Relaxed structures: I4/mcm CuAl2(110) on Im-3m W(100)

6 cells of CuAl2(110) on 12 of W(100), with [1-1-1] along [001]; the film is strained by +2.1% and −3.7% in the plane and +0.7% along its normal. The learned potential PET-MAD placed the film on the substrate, for up to three pairs of terminations. DFT then relaxed up to 6 Å on each side of the interface, with the rest of the substrate held and the rest of the film rigid, and the same atoms of each slab alone.

The interface (72 Al, 36 Cu and 96 W atoms), relaxed in r2SCAN+rVV10:
204
Lattice="-9.4765 0 0 -3.1589 -12.6354 0 0 0 38.4" pbc="T T F"
W -11.05 -11.056 7.382
W -7.891 -11.056 7.382
W -4.732 -11.056 7.382
W -11.05 -7.898 7.382
W -7.891 -7.898 7.382
W -4.732 -7.898 7.382
W -7.891 -4.739 7.382
W -4.732 -4.739 7.382
W -1.573 -4.739 7.382
W -7.891 -1.58 7.382
W -4.732 -1.58 7.382
W -1.573 -1.58 7.382
W -9.474 -9.476 8.777
W -6.315 -9.476 8.777
W -3.156 -9.476 8.777
W -9.474 -6.317 8.777
W -6.315 -6.317 8.777
W -3.156 -6.317 8.777
W -9.474 -3.158 8.777
W -6.315 -3.158 8.777
W -3.156 -3.158 8.777
W -9.474 0.001 8.777
W -6.315 0.001 8.777
W -3.156 0.001 8.777
W -11.056 -11.056 10.427
W -7.897 -11.056 10.427
W -4.738 -11.056 10.427
W -11.056 -7.897 10.427
W -7.897 -7.897 10.427
W -4.738 -7.897 10.427
W -7.897 -4.738 10.427
W -4.738 -4.738 10.427
W -1.579 -4.738 10.427
W -7.897 -1.579 10.427
W -4.738 -1.579 10.427
W -1.579 -1.579 10.427
W -9.477 -9.477 11.971
W -6.318 -9.477 11.971
W -3.159 -9.477 11.971
W -9.477 -6.318 11.971
W -6.318 -6.318 11.971
W -3.159 -6.318 11.971
W -9.477 -3.159 11.971
W -6.318 -3.159 11.971
W -3.159 -3.159 11.971
W -6.318 0 11.971
W -3.159 0 11.971
W 0 0 11.971
W -11.054 -11.047 13.569
W -7.901 -11.045 13.562
W -4.734 -11.046 13.561
W -11.053 -7.89 13.588
W -7.9 -7.887 13.585
W -4.735 -7.889 13.579
W -7.901 -4.746 13.586
W -4.742 -4.747 13.578
W -1.578 -4.75 13.584
W -7.9 -1.587 13.567
W -4.744 -1.589 13.56
W -1.578 -1.59 13.561
W -12.633 -12.633 15.084
W -9.483 -12.634 15.084
W -9.479 -9.457 15.142
W -6.319 -9.458 15.109
W -3.148 -9.463 15.131
W -6.325 -6.315 15.145
W -3.155 -6.325 15.145
W -9.478 -3.18 15.137
W -6.331 -3.174 15.127
W -3.161 -3.179 15.106
W -3.16 0.001 15.06
W -9.477 -6.32 15.167
W -11.04 -11.049 16.719
W -7.903 -11.04 16.685
W -4.735 -11.036 16.674
W -4.744 -4.74 16.749
W -7.917 -1.581 16.706
W -4.746 -1.593 16.67
W -1.58 -1.594 16.678
W -11.049 -7.9 16.806
W -7.894 -7.884 16.782
W -4.734 -7.896 16.753
W -1.587 -4.758 16.776
W -7.905 -4.743 16.798
W -3.222 -12.606 18.134
W -6.262 -0.015 18.137
W -3.161 0.001 18.073
W -6.33 -9.513 18.194
W -3.152 -3.116 18.189
W -3.136 -9.547 18.306
W -6.278 -6.302 18.294
W -3.205 -6.349 18.29
W -9.54 -3.126 18.323
W -6.344 -3.084 18.29
W -9.419 -9.519 18.35
W -9.477 -6.325 18.359
Al -7.969 -1.353 19.589
Al -10.988 -11.31 19.668
Al -7.738 -11.229 19.748
Al -4.767 -8.121 19.726
Al -4.726 -4.528 19.675
Al -1.726 -1.394 19.732
Al -4.883 -11.162 19.772
Al -11.078 -7.921 19.809
Al -7.871 -4.722 19.791
Al -1.716 -4.706 19.814
Al -4.6 -1.458 19.772
Al -7.781 -7.937 19.852
Al -6.527 -2.764 21.046
Al -2.977 -9.866 21.077
Al -9.518 -2.728 21.1
Al -9.413 -9.946 21.201
Al -9.511 -6.265 21.324
Al -4.772 -6.276 21.545
Cu -8.93 -12.464 21.703
Cu -3.848 -12.623 21.848
Cu -6.071 -8.402 21.938
Cu -7.163 -6.296 21.939
Cu -3.514 -4.122 21.876
Cu -2.369 -6.274 21.961
Cu -5.008 -10.503 22.21
Cu -4.605 -1.955 22.249
Cu -2.151 -2 22.167
Cu -10.823 -8.403 22.31
Cu -8.173 -4.208 22.312
Al -6.517 -12.403 22.477
Cu -11.054 -11.253 22.545
Al -7.933 -0.987 22.532
Al -8.375 -8.234 22.935
Al -1.174 -4.273 22.909
Al -3.762 -8.295 22.973
Al -5.782 -4.248 22.99
Al -8.71 -11.263 24.066
Al -3.745 -11.249 24.192
Al -6.3 -9.87 24.188
Al -5.948 -7.035 24.191
Al -3.556 -5.558 24.181
Al -3.317 -2.787 24.217
Al -0.887 -1.361 24.198
Al -10.662 -6.962 24.259
Al -8.336 -5.634 24.266
Al -5.749 -1.376 24.294
Al -11.021 -9.698 24.376
Al -7.996 -2.885 24.35
Al -11.064 -12.624 25.573
Al -6.325 -12.624 25.573
Al -8.431 -8.412 25.573
Al -3.693 -8.412 25.573
Al -5.799 -4.201 25.573
Al -1.06 -4.201 25.573
Cu -9.749 -10.518 26.343
Cu -5.011 -10.518 26.343
Cu -7.117 -6.306 26.343
Cu -2.378 -6.306 26.343
Cu -9.223 -2.095 26.343
Cu -4.484 -2.095 26.343
Cu -8.696 -12.624 26.371
Cu -3.958 -12.624 26.371
Cu -10.802 -8.412 26.371
Cu -6.064 -8.412 26.371
Cu -8.17 -4.2 26.371
Cu -3.432 -4.2 26.371
Al -7.379 -10.518 27.122
Al -2.64 -10.518 27.122
Al -9.485 -6.306 27.122
Al -4.746 -6.306 27.122
Al -6.852 -2.094 27.122
Al -2.114 -2.094 27.122
Al -9.912 -11.908 28.46
Al -5.174 -11.908 28.46
Al -9.587 -9.137 28.461
Al -4.849 -9.137 28.461
Al -7.28 -7.696 28.46
Al -2.541 -7.696 28.46
Al -6.955 -4.925 28.461
Al -2.217 -4.925 28.461
Al -9.386 -3.484 28.46
Al -4.647 -3.484 28.46
Al -9.061 -0.713 28.461
Al -4.322 -0.713 28.461
Al -7.377 -10.52 29.836
Al -2.639 -10.52 29.836
Al -9.483 -6.308 29.836
Al -4.745 -6.308 29.836
Al -6.851 -2.097 29.836
Al -2.112 -2.097 29.836
Cu -8.695 -12.627 30.537
Cu -3.957 -12.627 30.537
Cu -10.801 -8.416 30.537
Cu -6.063 -8.416 30.537
Cu -8.169 -4.204 30.537
Cu -3.43 -4.204 30.537
Cu -9.746 -10.52 30.608
Cu -5.008 -10.52 30.608
Cu -7.114 -6.308 30.608
Cu -2.376 -6.308 30.608
Cu -9.22 -2.096 30.608
Cu -4.482 -2.096 30.608
Al -11.065 -12.622 31.051
Al -6.326 -12.622 31.051
Al -8.432 -8.411 31.051
Al -3.694 -8.411 31.051
Al -5.8 -4.199 31.051
Al -1.062 -4.199 31.051

The strained slab of I4/mcm CuAl2(110) alone (72 Al and 36 Cu atoms), relaxed in r2SCAN+rVV10:
108
Lattice="-9.4765 0 0 -3.1589 -12.6354 0 0 0 25.6" pbc="T T F"
Al -9.923 -11.924 7.289
Al -5.184 -11.924 7.289
Al -9.647 -9.072 7.289
Al -4.909 -9.072 7.289
Al -7.29 -7.712 7.289
Al -2.552 -7.712 7.289
Al -7.015 -4.861 7.289
Al -2.276 -4.861 7.289
Al -9.396 -3.501 7.289
Al -4.658 -3.501 7.289
Al -9.121 -0.649 7.289
Al -4.382 -0.649 7.289
Al -7.416 -10.498 8.479
Al -2.677 -10.498 8.479
Al -9.521 -6.287 8.479
Al -4.783 -6.287 8.479
Al -6.889 -2.075 8.479
Al -2.151 -2.075 8.479
Cu -8.732 -12.604 9.43
Cu -3.994 -12.604 9.43
Cu -10.838 -8.393 9.43
Cu -6.1 -8.393 9.43
Cu -8.205 -4.181 9.43
Cu -3.467 -4.181 9.43
Cu -9.785 -10.498 9.458
Cu -5.046 -10.498 9.458
Cu -7.152 -6.287 9.458
Cu -2.414 -6.287 9.458
Cu -9.258 -2.075 9.458
Cu -4.52 -2.075 9.458
Al -11.101 -12.604 10.09
Al -6.363 -12.604 10.09
Al -8.469 -8.393 10.09
Al -3.73 -8.393 10.09
Al -5.836 -4.181 10.09
Al -1.098 -4.181 10.09
Al -8.55 -11.204 11.542
Al -3.812 -11.204 11.542
Al -11.018 -9.794 11.542
Al -6.28 -9.794 11.542
Al -10.656 -6.993 11.542
Al -5.917 -6.993 11.542
Al -8.386 -5.582 11.542
Al -3.648 -5.582 11.542
Al -8.023 -2.781 11.542
Al -3.285 -2.781 11.542
Al -5.754 -1.37 11.542
Al -1.015 -1.37 11.542
Al -11.099 -12.606 12.85
Al -6.361 -12.606 12.85
Al -8.467 -8.394 12.85
Al -3.728 -8.394 12.85
Al -5.834 -4.182 12.85
Al -1.096 -4.182 12.85
Cu -8.732 -12.606 13.648
Cu -3.994 -12.606 13.648
Cu -9.784 -10.5 13.62
Cu -5.046 -10.5 13.62
Cu -10.838 -8.394 13.648
Cu -6.099 -8.394 13.648
Cu -7.152 -6.288 13.62
Cu -2.414 -6.288 13.62
Cu -8.205 -4.182 13.648
Cu -3.467 -4.182 13.648
Cu -9.258 -2.076 13.62
Cu -4.52 -2.076 13.62
Al -7.414 -10.499 14.399
Al -2.676 -10.499 14.399
Al -9.52 -6.287 14.399
Al -4.782 -6.287 14.399
Al -6.888 -2.076 14.399
Al -2.149 -2.076 14.399
Al -9.948 -11.889 15.737
Al -5.209 -11.889 15.737
Al -9.623 -9.118 15.738
Al -4.884 -9.118 15.738
Al -7.315 -7.677 15.737
Al -2.577 -7.677 15.737
Al -6.99 -4.907 15.738
Al -2.252 -4.907 15.738
Al -9.421 -3.466 15.737
Al -4.683 -3.466 15.737
Al -9.096 -0.695 15.738
Al -4.358 -0.695 15.738
Al -7.413 -10.502 17.113
Al -2.674 -10.502 17.113
Al -9.519 -6.29 17.113
Al -4.78 -6.29 17.113
Al -6.886 -2.078 17.113
Al -2.148 -2.078 17.113
Cu -8.731 -12.609 17.813
Cu -3.992 -12.609 17.813
Cu -10.837 -8.397 17.813
Cu -6.098 -8.397 17.813
Cu -8.204 -4.186 17.813
Cu -3.466 -4.186 17.813
Cu -9.782 -10.502 17.884
Cu -5.044 -10.502 17.884
Cu -7.15 -6.29 17.884
Cu -2.411 -6.29 17.884
Cu -9.255 -2.078 17.884
Cu -4.517 -2.078 17.884
Al -11.1 -12.604 18.328
Al -6.362 -12.604 18.328
Al -8.468 -8.392 18.328
Al -3.73 -8.392 18.328
Al -5.835 -4.181 18.328
Al -1.097 -4.181 18.328

The interface (72 Al, 36 Cu and 96 W atoms), relaxed in r2SCAN+rVV10:
204
Lattice="-9.4765 0 0 -3.1589 -12.6354 0 0 0 38.4" pbc="T T F"
W -11.05 -11.056 7.266
W -7.891 -11.056 7.266
W -4.732 -11.056 7.266
W -11.05 -7.898 7.266
W -7.891 -7.898 7.266
W -4.732 -7.898 7.266
W -7.891 -4.739 7.266
W -4.732 -4.739 7.266
W -1.573 -4.739 7.266
W -7.891 -1.58 7.266
W -4.732 -1.58 7.266
W -1.573 -1.58 7.266
W -9.474 -9.476 8.661
W -6.315 -9.476 8.661
W -3.156 -9.476 8.661
W -9.474 -6.317 8.661
W -6.315 -6.317 8.661
W -3.156 -6.317 8.661
W -9.474 -3.158 8.661
W -6.315 -3.158 8.661
W -3.156 -3.158 8.661
W -9.474 0.001 8.661
W -6.315 0.001 8.661
W -3.156 0.001 8.661
W -11.056 -11.056 10.311
W -7.897 -11.056 10.311
W -4.738 -11.056 10.311
W -11.056 -7.897 10.311
W -7.897 -7.897 10.311
W -4.738 -7.897 10.311
W -7.897 -4.738 10.311
W -4.738 -4.738 10.311
W -1.579 -4.738 10.311
W -7.897 -1.579 10.311
W -4.738 -1.579 10.311
W -1.579 -1.579 10.311
W -9.477 -9.477 11.855
W -6.318 -9.477 11.855
W -3.159 -9.477 11.855
W -9.477 -6.318 11.855
W -6.318 -6.318 11.855
W -3.159 -6.318 11.855
W -9.477 -3.159 11.855
W -6.318 -3.159 11.855
W -3.159 -3.159 11.855
W -6.318 0 11.855
W -3.159 0 11.855
W 0 0 11.855
W -11.05 -11.063 13.433
W -7.895 -11.053 13.428
W -4.736 -11.056 13.421
W -4.74 -7.884 13.446
W -4.737 -1.591 13.448
W -11.059 -7.888 13.454
W -7.899 -7.881 13.455
W -7.905 -4.738 13.475
W -4.741 -4.737 13.473
W -1.581 -4.737 13.477
W -7.893 -1.597 13.457
W -1.575 -1.591 13.456
W -6.316 -12.632 14.987
W -9.471 -9.474 14.971
W -6.313 -9.455 15.001
W -3.164 -9.483 14.98
W -9.491 -6.312 15.017
W -6.328 -6.296 15.035
W -3.174 -6.316 15.035
W -3.161 -3.163 15.019
W -9.462 -0.023 14.968
W -6.304 -0.019 14.981
W -9.488 -3.161 15.053
W -6.322 -3.163 15.058
W -4.735 -11.069 16.506
W -7.87 -11.022 16.524
W -11.023 -11.084 16.551
W -11.081 -7.948 16.591
W -7.883 -7.899 16.621
W -4.76 -7.909 16.601
W -7.877 -1.597 16.639
W -4.71 -1.574 16.598
W -1.583 -1.547 16.634
W -7.931 -4.706 16.693
W -4.736 -4.723 16.683
W -1.612 -4.725 16.67
W -12.594 -12.609 18.02
W -3.274 -9.645 18.046
W -9.607 -6.419 18.048
W -6.175 -0.027 18.024
W -9.407 -9.571 18.058
W -6.337 -6.218 18.134
W -3.171 -3.051 18.097
W -6.377 -12.316 18.17
W -3.226 -6.5 18.189
W -6.099 -9.644 18.313
W -9.523 -3.036 18.271
W -6.325 -3.084 18.372
Al -7.841 -7.926 19.432
Al -11.204 -8.277 19.496
Al -10.959 -11.098 19.576
Al -8.36 -4.94 19.6
Al -4.466 -4.761 19.601
Cu -1.673 -4.849 19.619
Al -1.708 -1.214 19.619
Cu -8.344 -11.239 20.068
Cu -3.869 -11.357 20.207
Cu -4.175 -0.939 20.232
Cu -4.216 -8.99 20.408
Cu -5.536 -7.085 20.448
Al -6.6 -0.803 20.373
Cu -8.99 -0.846 20.504
Cu -7.752 -2.878 20.623
Cu -9.926 -6.738 20.728
Cu -2.943 -3.042 20.68
Cu -9.383 -9.222 20.763
Cu -6.435 -4.887 20.791
Al -6.106 -11.161 20.963
Al -3.078 -6.689 21.183
Al -10.059 -3.14 21.265
Al -5.289 -2.86 21.397
Al -7.716 -6.818 21.749
Al -3.288 -9.969 22.502
Al -5.628 -8.503 22.545
Al -5.174 -0.011 22.538
Al -7.999 -9.874 22.62
Al -2.846 -1.497 22.587
Al -0.6 -0.018 22.55
Al -10.581 -8.381 22.666
Al -5.31 -5.69 22.743
Al -3.035 -4.262 22.748
Al -7.797 -4.207 22.734
Al -7.621 -1.428 22.699
Al -10.111 -5.618 22.835
Al -5.866 -11.287 23.816
Al -10.61 -11.284 23.851
Al -3.198 -7.077 23.934
Al -10.058 -2.887 23.996
Al -5.314 -2.857 24.036
Al -7.946 -7.094 24.275
Cu -8.231 -11.297 24.733
Cu -3.504 -11.295 24.745
Cu -9.278 -9.204 24.736
Cu -4.534 -9.205 24.695
Cu -8.767 -0.75 24.735
Cu -4.018 -0.755 24.706
Cu -10.357 -7.11 24.838
Cu -5.532 -7.092 24.794
Cu -6.616 -4.964 24.803
Cu -1.905 -4.973 24.824
Cu -7.688 -2.848 24.814
Cu -2.931 -2.838 24.824
Al -11.64 -9.189 25.561
Al -6.902 -9.189 25.561
Al -9.008 -4.977 25.561
Al -4.269 -4.977 25.561
Al -6.375 -0.765 25.561
Al -1.637 -0.765 25.561
Al -11.726 -11.999 26.883
Al -6.988 -11.999 26.883
Al -9.448 -10.585 26.883
Al -4.709 -10.585 26.883
Al -9.094 -7.787 26.883
Al -4.356 -7.787 26.883
Al -6.815 -6.373 26.883
Al -2.077 -6.373 26.883
Al -6.462 -3.575 26.883
Al -1.723 -3.575 26.883
Al -8.921 -2.161 26.883
Al -4.183 -2.161 26.883
Al -11.643 -9.187 28.284
Al -6.904 -9.187 28.284
Al -9.01 -4.975 28.284
Al -4.272 -4.975 28.284
Al -6.378 -0.763 28.284
Al -1.64 -0.763 28.284
Cu -8.221 -11.293 28.971
Cu -3.483 -11.293 28.971
Cu -9.274 -9.187 28.997
Cu -4.536 -9.187 28.997
Cu -10.327 -7.082 28.971
Cu -5.589 -7.082 28.971
Cu -6.642 -4.975 28.997
Cu -1.903 -4.975 28.997
Cu -7.694 -2.87 28.971
Cu -2.956 -2.87 28.971
Cu -8.748 -0.763 28.997
Cu -4.009 -0.763 28.997
Al -10.591 -11.292 29.939
Al -5.853 -11.292 29.939
Al -7.959 -7.08 29.939
Al -3.221 -7.08 29.939
Al -10.065 -2.868 29.939
Al -5.327 -2.868 29.939
Al -8.089 -9.901 31.139
Al -3.351 -9.901 31.139
Al -10.471 -8.477 31.137
Al -5.733 -8.477 31.137
Al -10.195 -5.689 31.139
Al -5.457 -5.689 31.139
Al -7.839 -4.265 31.137
Al -3.1 -4.265 31.137
Al -7.563 -1.478 31.139
Al -2.824 -1.478 31.139
Al -5.206 -0.053 31.137
Al -0.468 -0.053 31.137

The strained slab of I4/mcm CuAl2(110) alone (72 Al and 36 Cu atoms), relaxed in r2SCAN+rVV10:
108
Lattice="-9.4765 0 0 -3.1589 -12.6354 0 0 0 25.6" pbc="T T F"
Al -11.646 -9.179 7.224
Al -6.908 -9.179 7.224
Al -9.014 -4.967 7.224
Al -4.276 -4.968 7.224
Al -6.382 -0.756 7.224
Al -1.643 -0.756 7.224
Cu -8.224 -11.286 7.722
Cu -3.486 -11.286 7.721
Cu -10.33 -7.074 7.721
Cu -5.591 -7.074 7.721
Cu -7.697 -2.862 7.722
Cu -2.959 -2.862 7.721
Cu -9.277 -9.18 7.794
Cu -4.539 -9.18 7.794
Cu -6.645 -4.968 7.794
Cu -1.907 -4.968 7.794
Cu -8.751 -0.756 7.794
Cu -4.012 -0.756 7.794
Al -10.593 -11.286 8.487
Al -5.855 -11.286 8.487
Al -7.961 -7.074 8.487
Al -3.222 -7.074 8.487
Al -10.067 -2.862 8.487
Al -5.328 -2.862 8.487
Al -8.061 -9.9 9.859
Al -3.323 -9.9 9.859
Al -10.492 -8.458 9.859
Al -5.754 -8.458 9.859
Al -10.167 -5.688 9.859
Al -5.429 -5.688 9.859
Al -7.86 -4.247 9.859
Al -3.121 -4.247 9.859
Al -7.535 -1.476 9.859
Al -2.797 -1.476 9.859
Al -5.227 -0.035 9.859
Al -0.489 -0.035 9.859
Al -10.593 -11.285 11.213
Al -5.855 -11.285 11.213
Al -7.961 -7.073 11.213
Al -3.223 -7.073 11.213
Al -10.067 -2.861 11.213
Al -5.329 -2.861 11.213
Cu -9.277 -9.179 11.947
Cu -4.539 -9.179 11.947
Cu -6.644 -4.967 11.947
Cu -1.906 -4.967 11.947
Cu -8.75 -0.755 11.947
Cu -4.012 -0.755 11.947
Cu -8.225 -11.285 11.999
Cu -3.486 -11.285 11.999
Cu -10.33 -7.073 11.999
Cu -5.592 -7.073 11.999
Cu -7.698 -2.861 11.999
Cu -2.96 -2.861 11.999
Al -11.646 -9.18 12.749
Al -6.908 -9.18 12.749
Al -9.014 -4.968 12.749
Al -4.275 -4.968 12.749
Al -6.381 -0.756 12.749
Al -1.643 -0.756 12.749
Al -11.732 -11.989 14.071
Al -6.994 -11.989 14.071
Al -9.454 -10.576 14.071
Al -4.715 -10.576 14.071
Al -9.1 -7.778 14.071
Al -4.362 -7.778 14.071
Al -6.821 -6.364 14.071
Al -2.083 -6.364 14.071
Al -6.468 -3.566 14.071
Al -1.729 -3.566 14.071
Al -8.927 -2.152 14.071
Al -4.189 -2.152 14.071
Al -11.649 -9.177 15.473
Al -6.91 -9.177 15.473
Al -9.016 -4.966 15.473
Al -4.278 -4.966 15.473
Al -6.384 -0.754 15.473
Al -1.646 -0.754 15.473
Cu -8.227 -11.284 16.16
Cu -3.489 -11.284 16.16
Cu -9.28 -9.178 16.186
Cu -4.542 -9.178 16.186
Cu -10.333 -7.072 16.16
Cu -5.595 -7.072 16.16
Cu -6.648 -4.966 16.186
Cu -1.909 -4.966 16.186
Cu -7.7 -2.86 16.16
Cu -2.962 -2.86 16.16
Cu -8.754 -0.754 16.186
Cu -4.015 -0.754 16.186
Al -10.597 -11.283 17.127
Al -5.859 -11.283 17.127
Al -7.965 -7.071 17.127
Al -3.227 -7.071 17.127
Al -10.071 -2.859 17.127
Al -5.332 -2.859 17.127
Al -8.095 -9.892 18.328
Al -3.357 -9.892 18.328
Al -10.477 -8.467 18.325
Al -5.739 -8.467 18.325
Al -10.201 -5.68 18.328
Al -5.463 -5.68 18.328
Al -7.845 -4.256 18.325
Al -3.106 -4.256 18.325
Al -7.569 -1.468 18.328
Al -2.83 -1.468 18.328
Al -5.212 -0.044 18.325
Al -0.474 -0.044 18.325
